Relaxed surfaces of CsGaTe2 (I4/mcm)

Miller indices refer to the conventional cell with roughly a = 9.0 Å, c = 7.2 Å. A slab's termination, or an adsorbate's site, needn't be the most stable one. Unless it was free, the lattice is the bulk crystal's, which may come from another functional.

A (201) slab (12 Cs, 12 Ga and 24 Te atoms), relaxed in r2SCAN+rVV10 with the first 24 atoms held:
48
Lattice="9.0307 0 0 0 16.9132 0 0 0 28.2817" pbc="T T F"
Te 1.394 1.667 12.008
Te 3.121 10.123 12.008
Ga 0 3.922 12.232
Cs 4.515 3.922 12.232
Cs 0 12.379 12.232
Ga 4.515 12.379 12.232
Te 1.394 6.178 12.456
Te 3.121 14.635 12.456
Te 5.909 7.1 13.917
Te 7.637 15.557 13.917
Ga 0 0.9 14.141
Cs 4.515 0.9 14.141
Cs 0 9.356 14.141
Ga 4.515 9.356 14.141
Te 7.637 3.155 14.365
Te 5.909 11.612 14.365
Te 3.121 4.078 15.826
Te 1.394 12.534 15.826
Cs 0 6.333 16.05
Ga 4.515 6.333 16.05
Ga 0 14.79 16.05
Cs 4.515 14.79 16.05
Te 1.394 0.132 16.274
Te 3.121 8.589 16.274
Cs 0.19 2.11 8.129
Te 3.167 16.131 8.232
Te 3.503 3.755 8.442
Ga 4.135 1.455 9.012
Cs 4.482 7.326 9.875
Te 5.863 13.047 10.052
Te 7.542 4.705 10.167
Ga 4.579 15.296 10.349
Cs 9.027 15.497 10.255
Te 7.738 9.227 10.416
Te 5.989 0.671 10.633
Ga 8.527 6.968 10.903
Ga 5.019 3.287 17.378
Te 7.557 9.584 17.649
Te 5.808 1.028 17.866
Ga 8.967 11.873 17.933
Cs 4.519 11.672 18.027
Te 6.004 5.551 18.115
Te 7.683 14.122 18.23
Cs 0.033 2.93 18.407
Ga 0.38 8.801 19.27
Te 1.013 6.501 19.84
Te 1.348 11.038 20.049
Cs 4.325 8.146 20.153

A (110) slab (6 Cs, 6 Ga and 12 Te atoms), relaxed in r2SCAN+rVV10 with the first 10 atoms held:
24
Lattice="7.1502 0 0 3.5751 6.3857 0 0 0 35.537" pbc="T T F"
Cs 1.788 0 14.576
Cs 5.363 0 14.576
Te 3.575 3.193 15.797
Te 7.15 1.222 17.768
Ga 1.788 3.193 17.768
Ga 5.363 3.193 17.768
Te 7.15 5.164 17.768
Te 3.575 3.193 19.74
Cs 1.788 0 20.961
Cs 5.363 0 20.961
Cs 1.788 0 8.414
Te 7.15 3.193 9.423
Te 3.591 1.227 11.377
Ga 1.79 3.186 11.398
Ga 5.36 3.2 11.398
Te 3.559 5.158 11.377
Te 7.15 3.193 13.362
Te 7.15 3.193 22.174
Ga 1.79 3.186 24.139
Ga 5.36 3.2 24.139
Te 3.591 1.227 24.16
Te 3.559 5.158 24.16
Te 7.15 3.193 26.114
Cs 1.788 0 27.123
